Relaxed crystal structures

Tb2AgZn (P4/mmm), relaxed in r2SCAN:
{"group": "P4/mmm", "cell": {"a": 3.593, "c": 7.167}, "sites": [["Tb", "2g", 0, 0, 0.2571], ["Ag", "1c", 0.5, 0.5, 0], ["Zn", "1d", 0.5, 0.5, 0.5]]}

AgAu2Zn (Fm-3m), relaxed in r2SCAN:
{"group": "Fm-3m", "cell": {"a": 6.432}, "sites": [["Au", "8c", 0.25, 0.25, 0.25], ["Ag", "4b", 0.5, 0.5, 0.5], ["Zn", "4a", 0, 0, 0]]}

AgAu2Zn (Fm-3m), relaxed in PBEsol:
{"group": "Fm-3m", "cell": {"a": 6.371}, "sites": [["Au", "8c", 0.25, 0.25, 0.25], ["Ag", "4b", 0.5, 0.5, 0.5], ["Zn", "4a", 0, 0, 0]]}

WOs2Zn (Fm-3m), relaxed in r2SCAN:
{"group": "Fm-3m", "cell": {"a": 6.124}, "sites": [["Os", "8c", 0.25, 0.25, 0.25], ["W", "4b", 0.5, 0.5, 0.5], ["Zn", "4a", 0, 0, 0]]}

LiIr2Zn (Fm-3m), relaxed in r2SCAN:
{"group": "Fm-3m", "cell": {"a": 5.903}, "sites": [["Ir", "8c", 0.25, 0.25, 0.25], ["Li", "4b", 0.5, 0.5, 0.5], ["Zn", "4a", 0, 0, 0]]}

LiIr2Zn (P-6m2), relaxed in r2SCAN:
{"group": "P-6m2", "cell": {"a": 2.729, "c": 8.462}, "sites": [["Zn", "1a", 0, 0, 0], ["Li", "1b", 0, 0, 0.5], ["Ir", "2h", "1/3", "2/3", 0.2449]]}

Ir2ZnAl (P4/mmm), relaxed in r2SCAN:
{"group": "P4/mmm", "cell": {"a": 2.994, "c": 11.998}, "sites": [["Ir", "1a", 0, 0, 0], ["Ir", "2g", 0, 0, 0.2453], ["Ir", "1b", 0, 0, 0.5], ["Al", "2h", 0.5, 0.5, 0.1273], ["Zn", "2h", 0.5, 0.5, 0.3768]]}
